Relaxed structures: Fd-3m Ti2C(111) on Fd-3m YPt2(111)

3 cells of Ti2C(111) on 4 of YPt2(111), with [11-2] along [10-1]; the film is strained by +2.3% and +2.3% in the plane and −1.1% along its normal. The learned potential PET-MAD placed the film on the substrate, for up to three pairs of terminations. DFT then relaxed up to 6 Å on each side of the interface, with the rest of the substrate held and the rest of the film rigid, and the same atoms of each slab alone.

The interface (36 C, 48 Pt, 72 Ti and 24 Y atoms), relaxed in r2SCAN+rVV10:
180
Lattice="10.7942 0 0 -5.3971 9.348 0 0 0 40.32" pbc="T T F"
Y 0.006 0 6.806
Y 5.403 0 6.806
Y -2.692 4.674 6.806
Y 2.705 4.674 6.806
Pt -0.008 3.107 7.156
Pt 5.389 3.107 7.156
Pt -2.706 7.782 7.156
Pt 2.691 7.782 7.156
Y 2.701 1.556 7.942
Y 8.098 1.556 7.942
Y 0.002 6.23 7.942
Y 5.399 6.23 7.942
Pt 0.004 1.564 9.442
Pt 5.401 1.564 9.442
Pt -1.351 3.888 9.437
Pt 1.34 3.899 9.438
Pt 4.046 3.888 9.437
Pt 6.737 3.899 9.438
Pt -2.694 6.238 9.442
Pt 2.703 6.238 9.442
Pt -4.05 8.562 9.437
Pt -1.358 8.573 9.438
Pt 1.347 8.562 9.437
Pt 4.039 8.573 9.438
Y 2.7 1.56 11.173
Y 8.097 1.56 11.173
Y 0.002 6.234 11.173
Y 5.399 6.234 11.173
Pt 0 0 11.637
Pt 5.397 0 11.637
Pt -2.699 4.674 11.637
Pt 2.699 4.674 11.637
Y 0 3.116 12.188
Y 5.397 3.116 12.188
Y -2.699 7.79 12.188
Y 2.698 7.79 12.188
Pt 4.021 0.716 13.833
Pt 1.324 0.812 13.83
Pt 6.717 0.82 13.843
Pt 9.421 0.751 13.846
Pt 2.757 3.103 13.818
Pt 8.13 3.128 13.81
Pt 6.737 5.439 13.799
Pt -1.358 5.487 13.793
Pt 0.067 7.786 13.845
Pt 1.345 5.399 13.865
Pt 4.035 5.475 13.85
Pt 5.419 7.801 13.851
Y -0.017 3.121 15.477
Y 5.427 3.131 15.476
Y -2.683 7.756 15.477
Y 2.707 7.791 15.472
Pt 2.699 1.557 15.998
Pt 8.08 1.631 16.01
Pt -0.067 6.191 16.012
Pt 5.47 6.204 16.01
Y 5.407 0.011 16.844
Y 2.695 4.675 16.837
Y -5.38 9.336 16.838
Y -2.693 4.673 16.95
Pt 4.101 2.261 18.229
Pt 1.401 2.425 18.234
Pt 1.393 6.968 18.207
Pt 4.072 7.068 18.214
Pt -2.786 9.347 18.232
Pt 2.648 9.337 18.207
Pt -1.281 2.25 18.262
Pt 6.788 2.379 18.335
Pt -0.046 4.685 18.324
Pt 5.296 4.663 18.265
Pt 6.768 6.963 18.321
Pt -1.299 7.113 18.282
Ti -0.059 0.121 20.24
Ti 2.844 4.672 20.239
Ti -0.064 9.224 20.24
Ti 2.706 1.556 20.396
Ti 8.149 1.557 20.39
Ti -0.02 3.079 20.397
Ti 5.385 3.154 20.4
Ti -2.693 4.67 20.366
Ti 5.383 6.188 20.389
Ti -0.015 6.267 20.392
Ti -2.654 7.785 20.403
Ti 2.706 7.788 20.389
C 3.642 0.006 21.528
C 0.895 1.522 21.527
C 3.579 3.14 21.528
C 3.586 6.199 21.525
C 0.887 7.822 21.524
C 3.643 9.344 21.526
C 8.991 3.119 21.552
C 6.313 4.675 21.553
C -1.794 6.22 21.557
Ti 1.877 0.083 22.717
Ti -0.892 1.554 22.663
Ti 4.396 1.575 22.716
Ti 1.842 3.011 22.716
Ti 7.259 3.216 22.749
Ti -1.013 4.668 22.747
Ti 4.501 4.674 22.663
Ti -3.533 6.127 22.747
Ti 1.846 6.334 22.708
Ti -0.89 7.79 22.666
Ti 4.395 7.771 22.709
Ti 1.876 9.259 22.708
C 2.706 1.556 23.987
C -2.693 4.671 24.003
C 2.705 7.788 23.985
Ti 3.558 0.093 25.255
Ti 1.01 1.551 25.253
Ti 6.304 1.554 25.297
Ti 3.549 3.024 25.252
Ti -1.839 3.209 25.255
Ti 0.907 4.67 25.297
Ti 6.407 4.667 25.253
Ti -1.848 6.14 25.252
Ti 3.558 6.325 25.255
Ti -4.49 7.786 25.297
Ti 1.01 7.784 25.253
Ti 3.549 9.256 25.252
C 4.504 1.556 26.448
C 1.807 3.115 26.448
C 7.203 3.114 26.445
C -0.893 4.672 26.448
C -3.59 6.231 26.448
C 1.806 6.23 26.445
C 4.504 7.788 26.448
C -3.591 9.346 26.445
C 1.807 9.347 26.448
Ti 5.461 0.087 27.641
Ti 2.704 1.557 27.598
Ti 7.998 1.561 27.64
Ti 5.454 3.02 27.642
Ti 0.064 3.203 27.641
Ti -2.693 4.673 27.598
Ti 2.601 4.677 27.64
Ti 0.057 6.136 27.642
Ti 5.461 6.319 27.641
Ti -2.796 7.793 27.64
Ti 2.704 7.789 27.598
Ti -5.34 9.252 27.642
C 6.303 1.554 28.887
C 0.906 4.67 28.887
C -4.491 7.786 28.887
Ti 7.151 0.085 30.136
Ti -0.896 1.552 30.123
Ti 4.601 1.55 30.133
Ti 7.151 3.026 30.135
Ti 1.754 3.201 30.136
Ti -0.796 4.666 30.133
Ti 4.501 4.668 30.123
Ti 1.754 6.141 30.135
Ti -3.643 6.317 30.136
Ti -0.896 7.784 30.123
Ti 4.601 7.782 30.133
Ti -3.643 9.258 30.135
C 8.106 1.551 31.318
C 0.002 3.103 31.316
C 5.397 3.115 31.314
C 2.709 4.668 31.318
C 0 6.231 31.314
C 5.399 6.219 31.316
C -2.688 7.784 31.318
C -5.397 9.347 31.314
C 0.002 9.335 31.316
Ti 6.296 1.556 32.414
Ti 0.899 4.672 32.414
Ti 6.296 7.788 32.414
Ti 9.074 0.122 32.522
Ti 0.755 1.552 32.52
Ti -1.719 2.981 32.523
Ti 3.677 3.238 32.522
Ti 6.152 4.668 32.52
Ti 3.678 6.097 32.523
Ti -1.72 6.354 32.522
Ti 0.755 7.784 32.52
Ti -1.719 9.213 32.523
C -0.893 1.549 33.591
C 4.504 4.665 33.591
C -0.893 7.781 33.591

The strained slab of Fd-3m Ti2C(111) alone (36 C and 72 Ti atoms), relaxed in r2SCAN+rVV10:
108
Lattice="10.7942 0 0 -5.3971 9.348 0 0 0 26.88" pbc="T T F"
Ti -0.059 0.109 6.788
Ti 2.706 1.552 6.84
Ti 8.235 1.553 6.788
Ti -0.06 2.996 6.794
Ti 5.339 3.225 6.788
Ti -2.691 4.668 6.84
Ti 2.838 4.67 6.787
Ti 5.338 6.112 6.794
Ti -0.058 6.341 6.788
Ti -2.559 7.785 6.787
Ti 2.706 7.784 6.84
Ti -0.059 9.227 6.794
C 0.905 1.55 7.942
C -1.793 3.108 7.943
C 3.607 3.113 7.941
C 6.302 4.666 7.942
C -1.791 6.229 7.941
C 3.604 6.224 7.944
C 0.905 7.782 7.942
C -1.793 9.34 7.943
C 3.606 9.345 7.941
Ti 1.863 0.092 9.145
Ti -0.893 1.551 9.107
Ti 4.393 1.553 9.145
Ti 1.862 3.013 9.143
Ti 7.26 3.208 9.145
Ti -1.005 4.669 9.145
Ti 4.504 4.667 9.106
Ti -3.535 6.129 9.143
Ti 1.863 6.324 9.145
Ti -0.893 7.783 9.107
Ti 4.392 7.785 9.145
Ti 1.862 9.245 9.143
C 2.704 1.553 10.412
C -2.693 4.669 10.412
C 2.704 7.785 10.412
Ti 3.556 0.09 11.673
Ti 1.007 1.549 11.672
Ti 6.302 1.551 11.715
Ti 3.547 3.021 11.67
Ti -1.841 3.206 11.673
Ti 0.905 4.667 11.715
Ti 6.404 4.665 11.672
Ti -1.85 6.137 11.67
Ti 3.556 6.322 11.673
Ti -4.492 7.783 11.715
Ti 1.007 7.781 11.672
Ti 3.547 9.253 11.67
C 4.502 1.553 12.867
C 1.805 3.112 12.867
C 7.201 3.111 12.864
C -0.895 4.669 12.867
C -3.592 6.228 12.867
C 1.804 6.227 12.864
C 4.502 7.785 12.867
C -3.594 9.343 12.864
C 1.805 9.344 12.867
Ti 2.702 1.554 14.016
Ti -2.695 4.67 14.016
Ti 2.702 7.786 14.016
Ti 5.459 0.084 14.059
Ti 7.996 1.558 14.059
Ti 5.452 3.017 14.06
Ti 0.062 3.2 14.059
Ti 2.599 4.674 14.059
Ti 0.055 6.133 14.06
Ti 5.459 6.316 14.059
Ti -2.798 7.79 14.059
Ti 5.452 9.249 14.06
C 6.301 1.551 15.306
C 0.904 4.668 15.306
C -4.493 7.784 15.306
Ti 9.896 1.549 16.541
Ti 4.499 4.665 16.541
Ti -0.898 7.781 16.541
Ti 7.149 0.082 16.554
Ti 4.599 1.548 16.551
Ti 7.149 3.023 16.554
Ti 1.752 3.198 16.554
Ti -0.798 4.664 16.551
Ti 1.751 6.139 16.554
Ti -3.645 6.314 16.554
Ti 4.599 7.78 16.551
Ti -3.646 9.255 16.554
C 8.104 1.549 17.736
C 0 3.101 17.734
C 5.394 3.112 17.733
C 2.707 4.665 17.736
C -0.003 6.228 17.733
C 5.397 6.217 17.734
C -2.69 7.781 17.736
C 0 9.333 17.734
C 5.394 9.344 17.733
Ti 6.294 1.553 18.832
Ti 0.896 4.669 18.832
Ti 6.294 7.785 18.832
Ti 9.072 0.119 18.94
Ti 0.753 1.549 18.938
Ti 9.073 2.978 18.941
Ti 3.675 3.235 18.94
Ti 6.15 4.665 18.938
Ti 3.676 6.094 18.941
Ti -1.722 6.351 18.94
Ti 0.753 7.781 18.938
Ti -1.721 9.21 18.941
C 9.899 1.547 20.009
C 4.502 4.663 20.009
C -0.895 7.779 20.009

The interface (36 C, 48 Pt, 72 Ti and 24 Y atoms), relaxed in r2SCAN+rVV10:
180
Lattice="10.7942 0 0 -5.3971 9.348 0 0 0 40.32" pbc="T T F"
Y 0.006 0 7.299
Y 5.403 0 7.299
Y -2.692 4.674 7.299
Y 2.705 4.674 7.299
Pt -0.008 3.107 7.65
Pt 5.389 3.107 7.65
Pt -2.706 7.782 7.65
Pt 2.691 7.782 7.65
Y 2.701 1.556 8.436
Y 8.098 1.556 8.436
Y 0.002 6.23 8.436
Y 5.399 6.23 8.436
Pt 0.004 1.564 9.936
Pt 5.401 1.564 9.936
Pt -1.351 3.888 9.93
Pt 1.34 3.899 9.931
Pt 4.046 3.888 9.93
Pt 6.737 3.899 9.931
Pt -2.694 6.238 9.936
Pt 2.703 6.238 9.936
Pt -4.05 8.562 9.93
Pt -1.358 8.573 9.931
Pt 1.347 8.562 9.93
Pt 4.039 8.573 9.931
Y 2.7 1.56 11.666
Y 8.097 1.56 11.666
Y 0.002 6.234 11.666
Y 5.399 6.234 11.666
Pt 0 0 12.13
Pt 5.397 0 12.13
Pt -2.699 4.674 12.13
Pt 2.699 4.674 12.13
Y 0 3.116 12.681
Y 5.397 3.116 12.681
Y -2.699 7.79 12.681
Y 2.698 7.79 12.681
Pt 6.804 0.686 14.325
Pt 9.506 0.837 14.288
Pt 4.086 0.874 14.305
Pt 2.605 3.147 14.296
Pt -1.348 5.371 14.3
Pt 4.035 5.441 14.341
Pt 6.746 5.468 14.298
Pt -0.114 7.775 14.319
Pt 5.369 7.796 14.335
Pt 1.393 0.729 14.354
Pt 8.025 3.094 14.358
Pt 1.348 5.514 14.369
Y 5.369 3.173 15.931
Y -0.032 3.117 16.019
Y 2.748 7.737 15.964
Y -2.789 7.753 15.963
Pt 8.198 1.402 16.515
Pt 2.777 1.699 16.495
Pt -0.201 6.231 16.527
Pt 5.434 6.203 16.526
Y -0.017 9.317 17.036
Y 10.731 0.026 17.559
Y 2.697 4.657 17.558
Y 8.061 4.716 17.564
Pt 6.496 2.197 18.398
Pt 1.277 7.248 18.521
Pt -2.479 9.337 18.495
Pt 4.036 7.068 18.748
Pt 1.265 2.256 18.767
Pt 9.354 2.464 18.847
Pt 0.086 4.641 18.801
Pt 5.311 4.68 18.786
Pt 6.686 7.048 18.8
Pt 8.139 0.045 18.949
Pt 3.924 2.404 18.971
Pt -1.381 6.888 18.991
C 7.524 3.231 19.788
C 1.81 5.739 19.766
C -3.949 8.965 19.795
Ti 2.556 1.291 20.933
Ti 5.6 3.051 20.924
Ti 2.713 4.459 20.945
Ti 2.641 7.476 20.939
Ti 0.004 9.189 20.911
Ti 8.062 1.559 21.004
Ti -2.618 4.579 21.02
Ti 0.134 6.061 21.01
Ti 5.393 6.097 21.044
Ti -2.788 7.753 21.032
Ti 5.331 9.155 21.007
Ti 0 2.984 21.058
C 6.292 1.436 22.105
C 0.913 7.642 22.138
C -1.806 9.228 22.128
C 0.844 1.37 22.181
C 9.002 3.021 22.241
C 0.956 4.502 22.217
C 6.362 4.568 22.181
C 3.595 6.017 22.165
C 6.247 7.667 22.239
Ti 4.557 1.328 23.309
Ti 7.202 2.989 23.333
Ti 1.821 6.07 23.323
Ti -0.84 7.756 23.326
Ti -3.612 9.21 23.338
Ti 1.687 9.214 23.314
Ti -0.868 1.52 23.391
Ti 1.695 2.921 23.374
Ti -0.803 4.451 23.403
Ti 4.595 4.602 23.369
Ti 7.087 6.121 23.395
Ti 4.506 7.513 23.385
C 0.011 2.968 24.639
C 5.395 6.082 24.636
C 0.005 9.215 24.605
Ti 6.246 1.325 25.89
Ti 0.858 1.51 25.892
Ti -1.691 2.968 25.891
Ti 3.604 2.971 25.934
Ti 0.849 4.441 25.89
Ti 6.255 4.625 25.892
Ti -1.793 6.087 25.934
Ti 3.706 6.084 25.891
Ti 6.246 7.557 25.89
Ti 0.858 7.742 25.892
Ti -1.691 9.2 25.891
Ti 3.604 9.203 25.934
C 4.504 1.415 27.086
C 9.9 1.415 27.083
C 1.804 2.973 27.086
C -0.893 4.531 27.086
C 4.503 4.53 27.083
C 7.201 6.089 27.086
C -0.894 7.647 27.083
C 4.504 7.647 27.086
C 1.804 9.205 27.086
Ti 0.004 2.974 28.235
Ti 5.401 6.09 28.235
Ti 0.004 9.206 28.235
Ti 8.151 1.32 28.279
Ti 2.761 1.504 28.279
Ti 5.298 2.978 28.278
Ti 2.754 4.436 28.279
Ti -2.636 4.62 28.279
Ti -0.099 6.094 28.278
Ti -2.644 7.552 28.279
Ti 2.761 7.736 28.279
Ti 5.298 9.21 28.278
C 3.603 2.971 29.52
C -1.794 6.087 29.52
C 3.603 9.203 29.52
Ti 9.848 1.324 30.773
Ti 4.451 1.502 30.773
Ti 1.903 2.968 30.771
Ti 7.196 2.968 30.774
Ti 4.45 4.44 30.773
Ti -0.946 4.618 30.773
Ti -3.494 6.084 30.771
Ti 1.799 6.084 30.774
Ti -0.947 7.556 30.773
Ti 4.451 7.734 30.773
Ti -3.598 9.2 30.774
Ti 1.903 9.2 30.771
C 2.702 1.407 31.961
C 8.097 1.411 31.962
C 5.401 2.968 31.967
C 2.7 4.527 31.962
C 8.099 4.523 31.961
C 0.004 6.084 31.967
C -2.697 7.643 31.962
C 2.702 7.639 31.961
C 5.401 9.2 31.967
Ti 0.953 1.328 33.078
Ti 6.349 1.492 33.078
Ti 3.598 2.969 33.066
Ti 8.901 2.966 33.076
Ti 6.35 4.444 33.078
Ti 0.952 4.608 33.078
Ti -1.799 6.085 33.066
Ti 3.504 6.082 33.076
Ti 0.953 7.56 33.078
Ti -4.446 7.724 33.078
Ti -1.893 9.198 33.076
Ti 3.598 9.201 33.066

The strained slab of Fd-3m Ti2C(111) alone (36 C and 72 Ti atoms), relaxed in r2SCAN+rVV10:
108
Lattice="10.7942 0 0 -5.3971 9.348 0 0 0 26.88" pbc="T T F"
C 7.208 2.97 6.843
C 1.811 6.086 6.843
C -3.586 9.201 6.843
Ti 2.638 1.287 7.919
Ti 8.035 1.54 7.917
Ti 5.556 2.972 7.916
Ti 8.035 4.403 7.919
Ti 2.638 4.657 7.916
Ti 0.159 6.088 7.916
Ti 2.638 7.519 7.919
Ti -2.759 7.772 7.917
Ti -5.238 9.204 7.916
Ti 0.014 2.976 7.996
Ti 5.412 6.092 7.996
Ti 0.015 9.208 7.996
C 0.91 1.416 9.105
C 6.31 1.416 9.111
C 9.01 2.97 9.106
C 0.913 4.532 9.111
C 6.307 4.532 9.106
C 3.613 6.087 9.106
C 0.91 7.648 9.106
C 6.31 7.648 9.111
C -1.784 9.203 9.106
Ti 4.563 1.32 10.305
Ti -0.831 1.509 10.306
Ti 1.703 2.972 10.305
Ti 7.209 2.974 10.313
Ti -0.834 4.436 10.305
Ti 4.566 4.625 10.306
Ti 1.812 6.09 10.313
Ti 7.1 6.087 10.305
Ti 4.563 7.551 10.305
Ti -0.831 7.741 10.306
Ti -3.585 9.207 10.313
Ti 1.703 9.204 10.305
C 0.013 2.974 11.558
C 5.41 6.09 11.558
C 0.013 9.206 11.558
Ti 6.253 1.326 12.82
Ti 0.865 1.511 12.822
Ti -1.683 2.97 12.821
Ti 0.856 4.442 12.82
Ti 6.262 4.627 12.822
Ti 3.714 6.086 12.821
Ti 6.253 7.558 12.82
Ti 0.865 7.743 12.822
Ti -1.683 9.202 12.821
Ti 3.611 2.972 12.864
Ti -1.786 6.088 12.864
Ti 3.611 9.204 12.864
C 4.511 1.417 14.016
C 9.907 1.416 14.013
C 1.811 2.974 14.016
C -0.886 4.533 14.016
C 4.51 4.532 14.013
C 7.208 6.09 14.016
C -0.887 7.648 14.013
C 4.511 7.649 14.016
C 1.811 9.206 14.016
Ti 8.158 1.322 15.209
Ti 2.768 1.506 15.209
Ti 0.011 2.976 15.165
Ti 5.305 2.979 15.208
Ti 2.761 4.438 15.209
Ti -2.629 4.622 15.209
Ti -0.092 6.095 15.208
Ti 5.409 6.092 15.165
Ti -2.636 7.554 15.209
Ti 2.768 7.738 15.209
Ti 0.011 9.208 15.165
Ti 5.305 9.211 15.208
C 3.611 2.973 16.45
C -1.786 6.089 16.45
C 3.611 9.205 16.45
Ti 9.855 1.326 17.703
Ti 4.459 1.504 17.703
Ti 1.91 2.969 17.701
Ti 7.204 2.97 17.704
Ti 4.458 4.442 17.703
Ti -0.938 4.62 17.703
Ti -3.487 6.085 17.701
Ti 1.807 6.086 17.704
Ti -0.939 7.558 17.703
Ti 4.459 7.736 17.703
Ti -3.59 9.202 17.704
Ti 1.911 9.201 17.701
C 2.709 1.409 18.891
C 8.104 1.413 18.892
C 5.408 2.969 18.897
C 2.707 4.529 18.892
C 8.106 4.525 18.891
C 0.011 6.085 18.897
C -2.69 7.645 18.892
C 2.709 7.641 18.891
C 5.408 9.202 18.897
Ti 0.96 1.33 20.008
Ti 6.356 1.494 20.009
Ti 3.605 2.97 19.996
Ti 8.909 2.968 20.006
Ti 6.357 4.446 20.008
Ti 0.959 4.61 20.009
Ti -1.792 6.086 19.996
Ti 3.511 6.084 20.006
Ti 0.96 7.562 20.008
Ti -4.438 7.726 20.009
Ti -1.886 9.2 20.006
Ti 3.605 9.203 19.996

The interface (36 C, 48 Pt, 72 Ti and 24 Y atoms), relaxed in r2SCAN+rVV10:
180
Lattice="10.7942 0 0 -5.3971 9.348 0 0 0 40.96" pbc="T T F"
Pt 0.01 3.133 6.652
Pt 5.407 3.133 6.652
Pt -2.688 7.807 6.652
Pt 2.709 7.807 6.652
Y 2.689 1.531 7.214
Y 8.086 1.531 7.214
Y -0.01 6.205 7.214
Y 5.387 6.205 7.214
Pt -0.207 1.568 8.893
Pt 5.19 1.568 8.893
Pt 1.435 3.705 8.903
Pt 6.832 3.705 8.903
Pt -1.24 4.058 8.898
Pt 4.157 4.058 8.898
Pt -2.906 6.242 8.893
Pt 2.491 6.242 8.893
Pt -1.263 8.379 8.903
Pt 4.134 8.379 8.903
Pt -3.939 8.732 8.898
Pt 1.458 8.732 8.898
Y 2.7 1.555 10.541
Y 8.097 1.555 10.541
Y 0.002 6.229 10.541
Y 5.399 6.229 10.541
Pt 2.696 4.673 11.055
Pt 8.093 4.673 11.055
Pt -0.003 9.347 11.055
Pt 5.395 9.347 11.055
Y 0.001 3.113 11.6
Y 5.398 3.113 11.6
Y -2.697 7.787 11.6
Y 2.7 7.787 11.6
Pt 1.349 0.779 13.236
Pt 4.048 0.779 13.236
Pt 6.746 0.779 13.236
Pt 9.445 0.779 13.236
Pt 2.699 3.116 13.236
Pt 8.096 3.116 13.236
Pt -1.349 5.453 13.236
Pt 1.349 5.453 13.236
Pt 4.048 5.453 13.236
Pt 6.746 5.453 13.236
Pt 0 7.79 13.236
Pt 5.397 7.79 13.236
Y -2.74 7.82 14.627
Y -0.108 3.162 14.671
Y 2.795 7.847 14.704
Y 5.523 3.235 15.013
Pt 2.748 1.552 15.459
Pt 8.061 1.577 15.502
Pt 5.412 6.174 15.539
Pt 0.036 6.273 15.498
Y 2.609 4.7 15.951
Y 5.467 -0.001 16.062
Y 0.107 0.234 16.196
Y -2.495 4.964 16.346
Pt -0.033 3.901 17.239
Pt -2.647 8.498 17.181
Pt 2.708 8.565 17.27
Pt 4.715 4.295 17.783
Y 3.044 1.862 18.151
Y 8.392 1.934 18.222
Y 0.545 6.646 18.236
Y 5.957 6.841 18.194
Pt 0.435 2.043 19.07
Pt 2.012 4.31 19.069
Pt 7.154 4.397 19.056
Pt -2.113 6.63 19.066
Pt 3.313 6.639 19.102
Pt -0.793 9.029 19.135
Pt 5.701 2.175 19.216
Pt 4.597 9.053 19.19
Ti 4.452 4.499 20.896
Ti -0.927 4.216 20.958
Ti -3.379 9.039 21.002
Ti 1.851 9.01 21.121
Ti 4.6 1.174 21.235
Ti 9.954 1.301 21.193
Ti 1.831 2.787 21.195
Ti 7.341 2.78 21.186
Ti 1.936 5.906 21.177
Ti 7.319 5.883 21.183
Ti 4.519 7.443 21.228
Ti -0.845 7.489 21.211
C 5.464 5.853 22.247
C 2.745 1.207 22.283
C 8.159 1.216 22.323
C 0.058 2.846 22.318
C 2.807 4.349 22.295
C 8.206 4.356 22.315
C -2.639 7.498 22.309
C 2.763 7.469 22.348
C 0.089 9.009 22.37
Ti 9.073 2.804 23.445
Ti 3.693 5.885 23.436
Ti 6.434 1.127 23.526
Ti 1.021 1.339 23.502
Ti 3.558 2.78 23.482
Ti 1.046 4.274 23.495
Ti 6.43 4.438 23.488
Ti -1.837 5.925 23.512
Ti 6.409 7.357 23.473
Ti 1.041 7.559 23.529
Ti -1.742 9.032 23.459
Ti 3.552 9.021 23.523
C 1.866 2.801 24.764
C 7.254 5.91 24.761
C 1.867 9.024 24.783
Ti 8.097 1.149 26.031
Ti 2.709 1.334 26.034
Ti 0.161 2.793 26.032
Ti 2.7 4.266 26.031
Ti 8.106 4.45 26.034
Ti 5.558 5.909 26.032
Ti -2.697 7.382 26.031
Ti 2.709 7.566 26.034
Ti 0.161 9.025 26.032
Ti 5.455 2.796 26.076
Ti 0.058 5.912 26.076
Ti 5.455 9.027 26.076
C 0.957 1.239 27.225
C 6.355 1.24 27.227
C 3.655 2.797 27.228
C 0.958 4.356 27.227
C 6.354 4.355 27.225
C -1.742 5.913 27.228
C 0.957 7.471 27.225
C 6.355 7.472 27.227
C 3.655 9.029 27.228
Ti 10.002 1.145 28.421
Ti 4.612 1.329 28.42
Ti 1.855 2.799 28.377
Ti 7.149 2.802 28.419
Ti 4.605 4.261 28.421
Ti -0.785 4.445 28.42
Ti 1.752 5.918 28.419
Ti 7.252 5.915 28.377
Ti -0.792 7.377 28.421
Ti 4.612 7.561 28.42
Ti -3.645 9.035 28.419
Ti 1.855 9.031 28.377
C 5.454 2.796 29.667
C 0.057 5.912 29.667
C 5.454 9.028 29.667
Ti 0.904 1.151 30.914
Ti 6.302 1.327 30.915
Ti 3.752 2.792 30.912
Ti 9.049 2.793 30.902
Ti 6.302 4.267 30.914
Ti 0.905 4.443 30.915
Ti -1.645 5.908 30.912
Ti 3.652 5.91 30.902
Ti 0.905 7.383 30.914
Ti 6.302 7.559 30.915
Ti -1.745 9.025 30.902
Ti 3.752 9.024 30.912
C 4.55 1.229 32.095
C 9.945 1.241 32.093
C 7.257 2.793 32.097
C -0.847 4.345 32.095
C 4.548 4.357 32.093
C 1.86 5.909 32.097
C -0.849 7.473 32.093
C 4.55 7.461 32.095
C -3.537 9.025 32.097
Ti 5.447 2.797 33.193
Ti 0.05 5.913 33.193
Ti 5.447 9.029 33.193
Ti 2.829 1.107 33.302
Ti 8.225 1.363 33.301
Ti -0.094 2.794 33.299
Ti 8.226 4.223 33.302
Ti 2.828 4.479 33.301
Ti 5.303 5.91 33.299
Ti 2.829 7.339 33.302
Ti -2.569 7.596 33.301
Ti -0.094 9.026 33.299
C 9.052 2.791 34.37
C 3.655 5.907 34.37
C -1.742 9.023 34.37
